Relaxed structures: amorphous SiO2/HfO2 with an oxide layer of 50% Nd and 50% Ra

Each slab has the added oxide between SiO2 below and HfO2 above. Learned potentials melted, quenched and relaxed it. DFT then relaxed only its middle, for up to 12 steps.

A slab (Hf24Nd4O106Ra4Si24), relaxed in r2SCAN:
162
Lattice="10.5 0 0 0 10.5 0 0 0 31" pbc="T T F"
O 4.485 0.013 5.384
O 4.401 7.62 5.447
O 4.502 2.638 5.931
O 2.312 8.982 6.024
Si 3.951 9.093 5.983
O 3.802 5.15 6.126
Si 5.057 1.201 6.381
O 6.688 1.162 6.546
Si 4.222 6.594 6.727
O 2.048 3.235 6.758
Si 3.596 3.694 6.775
O 0.42 6.954 7.161
Si 1.615 8.083 7.233
O 8.996 0.065 7.433
O 10.227 4.294 7.384
O 4.698 9.013 7.447
O 5.656 6.439 7.47
O 2.917 7.122 7.642
O 8.428 6.353 7.659
Si 7.608 0.792 7.862
O 4.47 0.941 7.898
Si 0.862 3.185 7.859
Si 9.959 5.845 7.9
O 0.477 1.61 8.041
O 0.916 9.347 8.034
Si 10.395 0.1 8.295
O 4.059 3.789 8.322
Si 6.963 6.134 8.362
Si 5.059 10.08 8.594
O 8.03 2.126 8.733
O 6.933 4.547 8.652
O 6.671 10.283 8.761
O 1.39 3.783 9.285
O 10.204 5.864 9.48
Si 7.223 3.255 9.575
Si 4.305 3.19 9.81
O 6.999 6.972 9.814
O 4.267 9.751 9.922
O 10.156 10.28 9.882
O 5.801 2.584 9.958
Si 0.787 4.955 10.245
O 4.227 7.05 10.217
O 3.266 2.105 10.392
O 2.005 5.892 10.609
O 4.298 4.471 10.802
O 10.024 1.973 10.941
O 8.049 3.621 10.924
Si 4.306 8.502 10.913
Si 3.54 5.838 11.057
Si 0.02 0.485 11.287
Si 6.941 7.415 11.402
O 0.011 4.458 11.567
O 1.573 0.611 11.746
Si 9.435 3.233 11.719
O 5.73 8.527 11.688
Si 2.788 1.702 11.908
O 8.205 8.268 11.949
O 3.117 8.702 11.956
O 6.599 6.153 12.352
O 3.491 6.196 12.632
O 9.822 10.231 12.554
O 3.992 1.112 12.797
O 2.38 3.003 12.809
Si 2.711 7.558 13.102
Si 8.513 9.371 13.143
O 9.29 2.932 13.25
O 1.133 7.545 13.271
O 7.313 10.395 13.557
O 5.413 4.27 13.893
Si 6.397 5.646 13.926
Nd 4.972 9.935 14.061
Nd 7.253 2.554 14.207
Hf 3.75 3.138 14.32
O 7.776 4.946 14.433
Ra 0.024 5.362 14.355
O 3.365 8.179 14.407
O 9.017 8.629 14.486
Nd 1.016 9.454 14.79
O 5.207 1.705 15.024
O 5.975 6.787 14.974
O 2.75 4.721 15.222
O 3.126 10.255 15.739
O 9.983 0.297 15.957
O 3.041 2.338 16.062
O 8.2 2.628 16.16
O 0.611 7.658 16.154
O 5.798 9.921 16.439
Nd 8.032 9.308 16.536
Hf 4.313 0.875 16.831
Ra 3.971 7.429 16.849
Hf 9.752 1.89 17.071
O 0.485 3.512 17.13
Hf 2.551 4.024 17.094
Ra 7.123 5.155 17.148
O 4.438 4.545 17.657
Si 0.399 7.67 17.732
O 5.802 2.116 18.177
O 10.025 6.354 18.234
O 8.352 0.641 18.297
O 9.804 8.819 18.268
O 7.447 7.652 18.446
O 1.772 8.086 18.442
O 3.59 0.057 18.622
O 0.599 1.026 18.593
O 1.852 5.242 18.583
O 2.91 2.639 18.714
O 8.851 3.413 18.676
Hf 0.197 4.389 19.151
Hf 7.482 2.193 19.361
Hf 4.669 3.46 19.378
O 4.127 7.5 19.608
Hf 9.799 10.396 19.695
Hf 2.308 1.036 19.754
O 6.054 4.935 19.759
Hf 8.892 7.334 19.795
Ra 5.837 9.641 19.984
Hf 2.366 8.096 20.39
O 9.627 5.391 20.526
O 8.802 1.465 20.71
O 0.297 8.127 20.738
O 8.522 9.233 20.716
O 5.946 2.271 20.755
O 0.805 3.166 20.783
O 3.588 4.522 20.809
Hf 4.929 6.146 20.892
O 0.683 0.388 21.163
O 2.914 9.803 21.24
O 3.348 1.87 21.347
O 6.102 7.657 21.495
O 8.59 7.041 21.841
O 2.983 7.018 21.979
Hf 10.12 1.897 22.226
Hf 2.381 3.638 22.198
Hf 5.033 1.821 22.613
Hf 9.744 5.428 22.586
Hf 9.605 8.783 22.584
O 5.671 5.497 22.685
O 5.813 10.282 22.715
O 1.268 5.153 22.86
Hf 2.172 0.062 23.095
O 9.361 3.486 23.141
O 9.32 0.318 23.237
Hf 7.034 7.105 23.176
O 1.419 1.99 23.267
O 6.841 2.193 23.433
O 4.053 3.614 23.369
O 0.886 9.117 23.398
O 10.3 7.028 23.646
Hf 1.891 7.186 23.65
O 7.976 8.784 23.794
O 3.888 0.804 23.919
O 8.097 5.527 23.882
Hf 4.928 9.369 24.332
Hf 7.61 0.443 24.353
Hf 4.695 5.327 24.392
O 3.008 8.918 24.35
O 5.493 7.397 24.502
Hf 7.734 3.569 24.567
O 2.941 6.058 24.894
O 6.08 4.328 25.366
O 8.332 1.914 25.472
O 6.167 10.25 25.523

A slab (Hf24Nd4O106Ra4Si24), relaxed in r2SCAN:
162
Lattice="10.5 0 0 0 10.5 0 0 0 30" pbc="T T F"
O 0.985 2.749 5.343
O 1.237 5.369 5.47
O 4.037 5.784 5.541
O 2.121 0.061 5.717
O 10.129 0.573 5.718
O 2.299 7.861 5.695
O 9.185 4.072 5.926
Si 0.334 4.105 6.041
O 6.572 4.59 6.029
Si 2.515 6.272 6.018
O 8.583 8.67 6.023
Si 1.067 1.28 6.053
O 7.373 2.01 6.105
O 6.233 7.219 6.089
Si 5.492 5.781 6.355
Si 7.741 3.559 6.557
Si 1.964 9.177 6.592
Si 9.562 9.841 6.631
O 6.373 9.893 6.562
Si 7.108 8.425 6.722
Si 7.122 0.737 7.12
O 0.416 9.106 7.143
O 8.574 0.166 7.648
O 1.441 1.63 7.622
O 0.587 4.054 7.641
O 2.531 6.176 7.636
O 5.068 5.57 7.915
O 2.905 9.26 7.919
O 7.752 3.458 8.213
O 3.155 3.699 8.186
O 7.347 8.009 8.281
O 6.284 1.317 8.377
Si 1.657 3.068 8.358
Si 3.575 5.255 8.47
Si 6.972 2.503 9.21
Si 2.826 9.672 9.487
Si 7.139 7.513 9.815
O 1.402 2.822 9.949
O 5.946 3.442 9.993
O 6.603 5.993 9.999
O 1.322 9.811 10.001
O 3.712 0.45 10.128
O 3.473 5.581 10.052
O 8.076 1.826 10.168
O 3.466 8.354 10.152
O 6.013 8.459 10.465
O 8.44 7.659 10.749
Si 6.323 4.71 10.922
Si 4.622 8.37 11.25
Si 0.625 2.451 11.336
O 0.069 0.923 11.444
O 9.865 3.479 11.383
O 5.984 1.139 11.502
Si 7.595 1.06 11.485
Si 4.403 0.657 11.605
Si 0.909 10 11.594
O 8.064 10.083 11.639
Si 3.755 5.646 11.655
O 7.574 4.506 11.889
O 5.066 4.726 11.932
Si 8.728 8.659 12.016
O 10.336 8.82 11.958
O 4.298 7.096 12.164
O 4.621 9.653 12.232
Si 8.721 3.588 12.507
O 2.612 5.038 12.567
O 2.091 9.918 12.627
O 3.925 1.709 12.714
O 8.072 2.027 12.759
O 1.36 2.618 12.755
O 8.29 8.216 13.467
Hf 3.07 3.385 13.658
O 9.185 4.043 13.943
Ra 0.145 6.667 14.06
Nd 6.033 1.721 14.282
Nd 3.641 9.123 14.59
Nd 10.421 2.123 14.835
O 4.646 3.343 14.808
O 2.667 6.951 14.755
O 5.819 10.097 14.779
O 1.871 3.416 15.233
O 9.838 0.033 15.366
Nd 7.94 9.345 15.585
O 2.452 0.187 15.676
O 8.719 7.343 16.201
O 7.157 1.88 16.253
O 0.984 8.256 16.338
O 9.796 3.419 16.605
Ra 7.671 4.767 16.589
O 0.415 5.846 16.666
Hf 2.59 6.954 16.716
O 4.137 8.105 16.77
Hf 0.9 10.182 16.821
Hf 1.2 4.119 17.005
O 0.843 1.716 17.255
O 2.925 5.122 17.591
Hf 10.033 7.45 17.74
Ra 3.503 1.782 17.846
Si 6.924 1.61 17.853
O 9.59 9.396 17.982
O 5.872 0.391 18.115
O 8.377 1.13 18.445
O 6.158 2.954 18.455
O 1.848 9.975 18.59
O 1.57 7.169 18.736
Hf 10.057 2.276 18.764
O 8.514 6.608 18.762
O 1.056 3.736 19.014
O 8.796 3.747 19.018
Ra 5.537 7.178 19.075
Hf 2.109 5.335 19.947
O 3.839 4.213 19.998
O 4.044 9.24 19.99
Hf 9.067 10.002 20.025
Hf 8.822 5.259 20.147
Hf 2.05 8.695 20.081
O 7.202 9.237 20.117
Hf 5.548 10.496 20.149
O 10.28 1.212 20.418
Hf 5.55 3.386 20.422
O 6.836 5.098 20.368
O 4.21 1.565 20.451
O 0.035 8.802 20.464
O 0.195 5.951 20.614
O 3.285 6.823 20.615
O 6.881 1.573 20.689
O 1.851 5.166 22.237
O 5.361 5.171 22.233
O 8.858 5.17 22.239
O 1.854 10.414 22.235
O 5.363 10.418 22.233
O 8.864 10.417 22.229
O 1.856 2.438 22.435
O 5.359 2.442 22.425
O 8.857 2.445 22.427
O 1.866 7.691 22.432
O 5.366 7.694 22.423
O 8.869 7.692 22.431
Hf 0.105 1.324 22.718
Hf 3.609 1.327 22.72
Hf 7.11 1.326 22.714
Hf 0.115 6.575 22.725
Hf 3.615 6.578 22.718
Hf 7.115 6.577 22.719
Hf 1.857 3.91 23.82
Hf 5.36 3.912 23.814
Hf 8.858 3.91 23.82
Hf 1.867 9.16 23.82
Hf 5.368 9.16 23.815
Hf 8.868 9.163 23.816
O 0.103 2.758 24.247
O 3.611 2.762 24.245
O 7.107 2.761 24.243
O 0.109 5.199 24.197
O 3.608 5.202 24.186
O 7.106 5.203 24.192
O 3.621 8.01 24.247
O 7.115 8.01 24.245
O 0.11 10.449 24.19
O 3.612 10.451 24.188
O 7.119 10.451 24.184
O 0.12 8.007 24.252

A slab (Hf24Nd4O106Ra4Si24), relaxed in r2SCAN:
162
Lattice="10.5 0 0 0 10.5 0 0 0 30" pbc="T T F"
O 5.09 1.649 5.423
O 2.459 2.173 5.438
O 3.092 10.142 5.405
O 7.808 2.2 5.688
O 2.63 7.328 5.712
Si 3.602 1.123 5.908
O 6.095 4.151 5.949
O 10.441 2.784 6.003
Si 6.279 2.517 6.14
O 2.141 4.635 6.096
O 9.418 0.23 6.166
O 0.182 6.115 6.158
Si 1.507 3.139 6.335
Si 3.26 8.761 6.256
Si 9.194 1.832 6.464
Si 1.749 6.162 6.488
O 4.846 8.746 6.479
O 8.343 5.433 6.595
O 9.32 8.074 6.723
Si 6.777 5.261 6.94
O 6.265 6.781 6.895
O 7.219 9.412 7.018
Si 9.443 6.507 7.094
Si 8.832 9.543 7.119
Si 6.088 8.315 7.385
O 3.617 1.126 7.539
O 6.202 2.205 7.739
O 2.619 8.9 7.733
O 1.699 2.822 7.93
O 8.988 1.961 8.089
O 1.749 6.509 8.096
O 6.53 4.688 8.44
Si 3.077 2.262 8.566
O 9.324 9.931 8.617
O 4.138 3.494 8.666
O 9.465 6.393 8.726
Si 5.746 3.326 8.817
Si 2.61 7.685 8.808
O 5.972 8.357 9.018
O 3.969 6.852 9.122
Si 8.702 0.811 9.283
O 7.239 0.099 9.762
O 2.722 1.863 10.091
Si 5.104 7.527 10.128
Si 9.24 7.039 10.222
O 6.261 2.909 10.277
O 7.905 7.928 10.343
O 2.391 8.17 10.306
O 9.306 1.377 10.616
O 10.401 8.067 10.66
O 1.228 10.413 10.657
Si 7.133 9.305 10.764
O 5.37 6.247 11.06
Si 1.191 8.883 11.096
O 5.508 8.806 11.2
O 9.164 5.885 11.346
Si 2.07 1.115 11.389
Si 6.58 3.076 11.843
O 8.053 3.727 12.22
O 7.656 9.748 12.236
O 3.363 0.749 12.343
O 1.005 1.68 12.502
O 5.431 4.04 12.467
O 6.667 1.681 12.575
Si 5.533 5.656 12.554
O 1.533 8.802 12.642
Si 8.506 5.259 12.693
Nd 9.007 1.105 12.754
O 7.054 6.031 13.04
Nd 5.449 10.368 13.213
O 4.492 6.14 13.664
O 9.338 5.276 14.034
Si 2.132 8.819 14.148
O 2.094 3.756 14.232
Nd 2.459 1.515 14.383
O 3.633 9.387 14.412
O 2.015 7.27 14.584
Hf 2.868 5.385 14.773
O 8.2 0.585 15.013
O 4.814 1.453 15.042
O 1.256 9.906 14.997
O 6.15 9.349 15.322
Ra 6.466 6.615 15.855
Si 7.39 10.172 16.026
Ra 9.956 3.85 16.108
O 4.253 4.634 16.21
O 1.632 5.447 16.359
Ra 0.011 7.806 16.382
Hf 5.062 2.764 16.504
O 7.112 2.851 16.619
Nd 4.224 9.826 16.694
O 8.302 9.083 16.836
O 3.147 1.863 16.942
O 8.672 5.908 17.235
O 3.947 7.468 17.187
O 6.58 0.217 17.439
Hf 2.843 5.89 17.835
O 1.019 0.694 18.537
O 5.326 2.264 18.506
Hf 7.493 2.464 18.548
O 1.633 3.871 18.644
O 1.551 7.244 18.596
O 6.603 4.364 18.663
O 6.899 7.577 18.712
Hf 7.723 9.404 18.824
Hf 2.494 1.976 18.857
O 3.799 0.065 19.03
O 9.133 3.61 19.035
Hf 7.888 5.846 19.046
O 8.644 0.824 19.246
O 3.983 5.255 19.347
O 9.536 8.891 19.542
Ra 4.356 7.873 20.033
Hf 10.469 0.351 20.111
Hf 0.278 4.17 20.128
O 9.568 5.988 20.11
Hf 5.112 0.925 20.238
Hf 5.291 4.104 20.217
Hf 0.438 7.511 20.223
O 6.398 9.763 20.384
O 3.772 2.444 20.488
O 0.948 2.234 20.625
O 6.611 2.367 20.632
O 1.293 9.336 20.743
O 6.508 5.683 20.776
O 1.455 5.777 20.779
O 0.084 0.588 22.347
O 0.08 4.084 22.348
O 0.082 7.586 22.349
O 5.334 0.583 22.359
O 5.329 4.078 22.361
O 5.331 7.574 22.36
O 2.613 0.583 22.543
O 2.609 4.087 22.545
O 2.611 7.585 22.545
O 7.862 0.581 22.553
O 7.856 4.078 22.561
O 7.859 7.58 22.556
Hf 1.496 2.334 22.826
Hf 6.745 2.328 22.848
Hf 1.495 5.835 22.829
Hf 6.745 5.829 22.847
Hf 1.496 9.335 22.829
Hf 6.748 9.33 22.843
Hf 4.08 0.581 23.94
Hf 9.337 0.582 23.938
Hf 4.078 4.082 23.941
Hf 9.337 4.079 23.94
Hf 4.078 7.582 23.941
Hf 9.335 7.581 23.939
O 0.132 2.334 24.305
O 5.375 2.329 24.32
O 0.131 5.832 24.306
O 5.376 5.827 24.32
O 0.13 9.337 24.304
O 5.374 9.331 24.31
O 2.933 2.334 24.356
O 8.19 2.328 24.373
O 2.933 5.836 24.361
O 8.191 5.832 24.369
O 2.932 9.333 24.363
O 8.189 9.333 24.369

A slab (Hf24Nd4O106Ra4Si24), relaxed in r2SCAN:
162
Lattice="10.5 0 0 0 10.5 0 0 0 30" pbc="T T F"
O 4.387 8.602 5.295
O 2.157 7.042 5.436
O 7.006 9.18 5.461
O 1.742 9.541 5.514
O 4.971 0.527 5.706
O 9.665 8.575 5.723
Si 2.89 8.423 5.871
Si 5.517 9.542 6.012
O 10.315 5.756 6.115
O 10.125 0.453 6.243
O 5.868 2.868 6.15
O 2.182 4.626 6.175
O 7.888 6.806 6.219
O 8.047 4.34 6.32
Si 8.16 8.385 6.294
Si 0.329 9.527 6.333
Si 1.388 6 6.413
O 3.144 2.26 6.458
Si 4.702 1.822 6.617
O 0.4 2.81 6.634
Si 8.85 5.644 6.784
Si 1.938 3.24 6.938
Si 7.188 3.207 7.042
Si 9.874 1.693 7.215
O 8.286 2.009 7.197
O 3.113 8.473 7.488
O 5.635 9.435 7.626
O 1.496 6.551 7.944
O 8.072 8.752 7.889
O 0.643 9.047 7.871
O 4.987 1.571 8.209
O 8.966 5.626 8.407
Si 1.843 8.073 8.412
O 1.97 3.516 8.523
O 6.578 3.609 8.512
O 10.328 1.296 8.7
Si 6.776 9.222 8.752
O 6.733 0.126 9.558
Si 5.395 1.109 9.716
O 6.684 8.053 9.91
Si 7.204 3.242 9.99
Si 1.369 3.796 10.028
Si 9.12 5.477 9.966
O 2.037 8.332 9.957
Si 9.966 1.603 10.205
O 8.557 2.354 10.153
O 0.052 4.79 10.187
O 4.193 0.44 10.485
O 5.984 2.388 10.591
O 7.825 4.647 10.608
O 0.755 2.427 10.724
O 8.954 6.842 10.831
O 9.984 0.243 11.084
O 2.435 4.292 11.09
Si 7.569 7.684 11.216
Nd 2.601 9.841 11.507
O 8.116 9.041 11.916
Si 9.028 10.291 12.312
O 6.854 6.896 12.415
O 3.948 8.343 12.55
O 8.05 0.965 12.719
O 7.15 3.356 13.129
Hf 2.375 4.187 13.073
Nd 8.139 5.272 13.277
O 5.554 1.114 13.414
O 4.001 3.22 13.374
O 1.565 8.434 13.361
O 2.576 6.072 13.463
O 10.015 9.941 13.54
Si 7.026 1.855 13.622
Si 3 7.615 13.63
O 2.859 0.816 13.805
Si 4.16 1.748 14.033
O 0.922 3.28 14.049
Si 0.291 8.716 14.341
Ra 6.035 8.94 14.282
O 9.933 7.43 14.745
O 3.66 7.852 15.076
O 7.417 1.585 15.153
O 7.762 5.185 15.439
Nd 1.039 1.315 15.505
O 4.444 2.012 15.612
O 0.831 9.463 15.687
O 2.793 4.691 16.095
Ra 0.102 4.808 16.258
O 8.748 9.612 16.479
O 6.07 7.503 16.846
Hf 7.87 0.756 16.887
Hf 3.92 3.384 16.909
O 5.949 10.202 16.95
O 9.574 1.972 17.029
Nd 3.475 6.703 17.014
Hf 10.171 8.253 17.118
Hf 7.168 5.738 17.158
O 2.151 2.189 17.288
O 5.241 4.907 17.292
O 1.234 6.967 17.261
O 8.882 6.774 17.536
Si 5.953 8.833 17.778
O 7.786 4.357 18.607
O 4.543 8.563 18.638
O 7.581 1.445 18.776
O 0.384 3.815 18.779
O 7.188 8.925 18.82
O 0.282 9.113 18.799
Hf 9.177 2.669 19.03
O 3.85 3.18 18.987
Hf 1.821 2.45 19.318
O 3.182 6.166 19.575
O 0.015 1.381 19.863
O 2.457 0.664 19.989
Ra 5.238 0.923 20.205
Ra 0.486 6.171 20.167
O 8.32 6.541 20.366
Hf 4.116 7.744 20.434
Hf 0.797 10.076 20.413
Hf 4.087 4.567 20.466
O 5.551 6.129 20.527
Hf 7.367 4.828 20.553
Hf 7.69 8.327 20.588
O 8.942 3.62 20.921
O 5.786 3.538 21.024
O 2.345 3.66 21
O 2.327 8.573 21.006
O 5.757 8.795 21.103
O 9.445 9.014 21.082
O 0.549 4.935 22.692
O 4.049 4.936 22.693
O 7.551 4.933 22.692
O 0.557 10.186 22.687
O 4.056 10.181 22.688
O 7.551 10.185 22.691
O 0.55 2.41 22.885
O 4.052 2.408 22.879
O 7.548 2.407 22.883
O 0.546 7.659 22.886
O 4.05 7.656 22.889
O 7.554 7.654 22.88
Hf 2.301 3.525 23.172
Hf 5.799 3.527 23.174
Hf 9.298 3.525 23.174
Hf 2.299 8.772 23.171
Hf 5.803 8.773 23.172
Hf 9.3 8.775 23.171
Hf 0.551 0.937 24.272
Hf 4.053 0.937 24.27
Hf 7.549 0.939 24.274
Hf 0.545 6.187 24.277
Hf 4.047 6.187 24.279
Hf 7.55 6.189 24.276
O 2.297 4.891 24.647
O 5.797 4.895 24.648
O 9.298 4.895 24.647
O 2.304 10.141 24.643
O 5.804 10.144 24.645
O 9.304 10.148 24.639
O 2.304 2.083 24.695
O 5.798 2.088 24.701
O 9.298 2.088 24.701
O 2.294 7.333 24.701
O 5.803 7.336 24.699
O 9.296 7.339 24.706

A slab (Hf24Nd4O106Ra4Si24), relaxed in r2SCAN:
162
Lattice="10.5 0 0 0 10.5 0 0 0 30" pbc="T T F"
O 1.002 2.716 5.494
O 2.278 7.878 5.516
O 2.104 0.169 5.557
O 9.487 4.816 5.611
O 1.642 5.239 5.623
O 3.65 2.209 5.759
O 10.461 9.365 5.819
Si 0.465 4.179 6.036
Si 2.14 1.703 6.109
Si 1.547 9.244 6.098
O 4.192 6.049 6.201
Si 2.596 6.413 6.221
O 9.032 7.354 6.202
O 7.857 9.764 6.165
O 6.905 5.936 6.259
O 5.622 3.816 6.358
O 6.033 1.217 6.531
Si 8.516 5.862 6.472
Si 9.152 8.893 6.63
Si 4.952 2.414 6.707
Si 5.515 5.344 6.874
Si 6.982 0.121 7.233
O 0.287 3.91 7.626
O 2.01 1.713 7.745
O 1.738 9.137 7.701
O 2.138 6.531 7.776
O 8.753 5.523 8.036
O 6.092 9.52 8.063
O 8.085 0.843 8.217
O 4.447 2.524 8.257
O 9.304 9.105 8.266
O 5.449 5.414 8.51
O 3.814 0.083 8.625
Si 2.284 7.912 8.598
Si 9.769 4.477 8.727
Si 3.244 1.565 8.787
O 3.886 8.082 8.847
Si 4.805 9.402 9.034
Si 8.928 10.35 9.219
O 9.084 3.171 9.455
O 1.223 7.805 9.778
O 10.249 0.425 9.991
Si 5.793 5.178 10.042
O 10.44 5.226 10.074
O 2.942 2.108 10.277
O 7.214 4.532 10.32
O 7.901 9.922 10.423
O 4.767 4.066 10.604
O 5.033 9.594 10.647
O 5.898 6.674 10.662
Si 8.093 3.272 10.763
O 2.361 4.733 10.78
O 7.168 1.901 11.004
Si 3.344 3.478 11.079
Si 1.254 8.183 11.326
Si 0.929 5.2 11.376
O 2.541 9.122 11.472
Si 0.003 0.235 11.613
Si 7.622 0.441 11.659
O 0.048 9.101 11.866
Si 4.069 9.272 11.942
O 1.189 6.734 12.05
O 8.753 3.582 12.17
O 9.09 0.678 12.339
Si 5.87 6.94 12.27
O 1.009 1.147 12.413
O 4.428 7.75 12.473
O 3.465 3.223 12.656
O 0.652 4.443 12.755
O 6.693 0.107 12.876
O 5.69 5.515 12.962
O 6.976 7.821 13.028
O 4.183 10.269 13.173
Nd 5.311 1.937 13.361
Nd 10.108 2.505 13.657
Ra 8.777 6.021 13.721
Nd 3.558 5.456 13.784
O 7.272 2.757 14.595
Nd 5.732 9.062 14.681
O 4.94 3.866 14.944
O 4.267 7.324 15.115
O 5.433 0.852 15.398
Si 6.485 3.912 15.495
O 9.29 1.369 15.687
O 7.205 5.309 15.716
O 0.41 3.506 15.772
O 2.56 5.445 15.896
O 10.295 6.711 15.978
Hf 7.217 1.263 16.317
O 7.338 9.681 16.44
Hf 0.761 5.229 16.71
Ra 10.094 9.246 16.665
Ra 3.64 2.551 16.927
O 6.519 3.105 16.955
Hf 3.916 6.7 16.972
Hf 10.105 2.359 17.327
O 5.551 7.792 17.535
O 1.108 1.167 17.729
O 4.455 5.027 17.917
O 8.536 1.224 18.006
O 9.857 4.311 18.091
O 2.732 7.739 18.166
O 6.054 0.72 18.272
Hf 6.592 9.206 18.388
O 1.847 4.612 18.464
Ra 7.16 5.26 18.498
O 8.305 8.044 18.541
O 3.39 1.01 19.094
Hf 1.537 0.964 19.728
O 10.235 2.353 19.726
O 10.273 10.018 19.689
Hf 3.627 4.755 19.81
O 4.768 3.124 19.871
Hf 0.467 4.553 19.935
O 5.063 9.424 19.868
Hf 8.671 1.1 19.985
Hf 5.132 1.201 19.993
Hf 3.581 8.119 19.966
O 9.893 6.311 20.065
O 4.69 6.422 20.159
Hf 9.395 8.253 20.154
O 7.685 9.733 20.401
O 7.234 2.351 20.465
O 1.989 2.93 20.511
O 2.023 5.978 20.541
O 2.194 9.623 20.523
O 3.445 0.968 22.102
O 8.692 0.964 22.09
O 3.448 4.466 22.108
O 8.695 4.471 22.092
O 3.445 7.961 22.101
O 8.694 7.963 22.096
O 0.921 0.967 22.291
O 6.165 0.957 22.29
O 0.922 4.463 22.296
O 6.171 4.46 22.298
O 0.92 7.965 22.29
O 6.169 7.957 22.296
Hf 2.039 2.715 22.59
Hf 7.282 2.709 22.573
Hf 2.039 6.214 22.587
Hf 7.288 6.21 22.584
Hf 2.037 9.714 22.581
Hf 7.283 9.709 22.579
Hf 4.701 0.956 23.686
Hf 9.948 0.963 23.675
Hf 4.704 4.457 23.692
Hf 9.949 4.463 23.678
Hf 4.701 7.955 23.687
Hf 9.952 7.964 23.678
O 8.657 2.716 24.041
O 8.657 9.72 24.047
O 0.597 2.712 24.111
O 3.409 2.708 24.065
O 5.853 2.703 24.109
O 0.598 6.216 24.105
O 3.409 6.216 24.063
O 5.853 6.205 24.114
O 8.659 6.215 24.057
O 0.598 9.714 24.104
O 3.409 9.713 24.053
O 5.852 9.706 24.111

A slab (Hf24Nd4O106Ra4Si24), relaxed in r2SCAN:
162
Lattice="10.5 0 0 0 10.5 0 0 0 30" pbc="T T F"
O 3.56 4.599 5.318
O 1.228 3.155 5.521
O 5.62 2.829 5.644
O 6.222 5.467 5.572
O 1.014 5.761 5.671
O 0.452 0.403 5.916
O 6.392 0.08 6.029
Si 5.069 4.354 5.965
Si 2.032 4.522 5.97
O 8.871 6.285 5.986
O 6.923 8.059 6.093
O 0.21 8.219 6.176
Si 7.275 6.494 6.327
Si 0.953 1.858 6.482
Si 10.4 6.647 6.472
Si 6.131 1.59 6.596
Si 10.399 9.663 6.848
Si 7.186 9.444 6.908
O 8.786 9.761 7.019
O 2.431 1.623 7.091
O 7.603 1.926 7.156
O 10.278 2.245 7.536
O 4.848 4.446 7.571
O 2.263 4.556 7.582
O 5.017 1.381 7.75
O 8.531 4.134 7.911
O 7.056 6.276 7.919
Si 8.781 2.547 8.043
O 0.083 6.417 8.082
Si 3.51 1.493 8.284
O 0.661 9.747 8.294
O 6.623 9.384 8.443
Si 3.548 4.322 8.541
Si 7.683 5.137 8.85
O 3.064 0.186 9.093
O 3.448 2.837 9.188
Si 9.731 6.866 9.42
O 8.671 8.093 9.35
O 8.704 1.98 9.546
O 3.965 5.524 9.582
Si 1.535 10.331 9.557
O 6.458 4.647 9.768
Si 7.116 8.515 9.762
O 8.812 5.634 9.898
O 0.734 1.162 10.033
O 6.077 7.281 10.109
Si 5.407 5.787 10.318
O 1.616 4.766 10.535
O 0.309 7.114 10.575
Si 9.814 1.619 10.664
O 1.706 9.402 10.858
O 7.222 9.406 11.106
Si 1.27 6.144 11.399
O 10.134 3.006 11.457
O 9.233 0.514 11.641
Si 0.98 3.826 11.723
O 5.185 5.46 11.855
O 2.425 7.107 11.986
Si 1.934 8.699 12.291
Si 7.959 10.232 12.309
O 2.002 2.919 12.524
O 0.577 5.205 12.597
O 6.964 0.75 13.029
O 0.548 8.386 13.095
O 2.99 9.257 13.336
Si 5.203 5.138 13.434
O 8.631 9.271 13.431
O 4.257 1.951 13.478
Si 3.101 3.006 13.751
O 6.223 3.977 13.847
O 3.647 4.575 13.817
O 5.311 6.503 14.237
Si 10.091 9.158 14.191
Hf 6.239 2.025 14.369
O 0.294 0.025 14.67
Nd 3.057 7.06 14.704
Ra 10.293 3.803 15.01
O 2.282 2.645 15.101
Nd 2.862 0.216 15.197
O 7.836 2.526 15.497
O 9.736 8.184 15.473
O 1.299 5.843 15.701
O 5.064 1.512 15.898
O 1.9 8.571 16.136
O 4.533 9.362 16.125
Ra 6.775 7.525 16.28
O 3.938 6.726 16.734
Hf 0.338 7.108 16.837
O 7.191 10.136 16.928
Ra 9.64 0.141 17.161
O 9.432 5.505 17.229
Ra 3.614 4.113 17.292
Hf 5.496 0.254 17.461
Nd 7.545 3.61 17.48
Hf 3.41 8.413 17.639
O 3.058 0.088 17.806
O 6.154 5.408 18.182
O 5.88 2.253 18.281
O 9.241 2.42 18.402
O 1.703 7.345 18.376
O 5.417 8.358 18.472
O 9.501 7.913 18.588
O 2.169 2.35 18.866
O 5.47 0.144 19.627
Nd 9.246 5.757 19.566
Hf 2.332 0.41 19.663
O 2.417 5.218 19.666
O 0.486 10.001 19.678
O 3.174 8.961 19.831
O 7.607 4.061 20.019
Hf 5.891 5.377 20.101
O 4.609 3.847 20.202
Hf 5.68 2.081 20.259
Hf 2.327 7.112 20.26
Hf 5.856 8.802 20.316
O 7.741 9.355 20.313
Hf 9.305 2.564 20.351
O 0.104 4.146 20.395
Hf 9.606 8.798 20.365
Hf 2.054 3.451 20.457
O 7.337 6.735 20.784
O 4.367 6.773 20.798
O 3.721 1.468 20.883
O 7.569 1.581 20.903
O 0.627 1.694 20.9
O 0.362 7.081 20.866
O 2.26 2.868 22.497
O 5.763 2.871 22.494
O 9.254 2.874 22.498
O 2.276 8.117 22.49
O 5.77 8.12 22.49
O 9.262 8.122 22.496
O 2.265 0.342 22.686
O 5.769 0.345 22.684
O 9.267 0.344 22.688
O 2.269 5.59 22.689
O 5.769 5.592 22.692
O 9.268 5.596 22.699
Hf 0.516 1.458 22.979
Hf 4.017 1.459 22.974
Hf 7.517 1.463 22.977
Hf 0.521 6.705 22.979
Hf 4.02 6.708 22.976
Hf 7.517 6.711 22.982
Hf 2.266 4.121 24.082
Hf 5.765 4.122 24.082
Hf 9.264 4.123 24.086
Hf 2.271 9.37 24.074
Hf 5.77 9.373 24.074
Hf 9.268 9.374 24.079
O 4.016 2.828 24.449
O 0.525 8.076 24.446
O 4.024 8.079 24.447
O 0.518 0.017 24.505
O 4.018 0.021 24.499
O 7.52 0.023 24.502
O 0.51 2.826 24.452
O 7.51 2.829 24.454
O 0.52 5.268 24.512
O 4.014 5.271 24.507
O 7.515 5.273 24.511
O 7.514 8.081 24.454
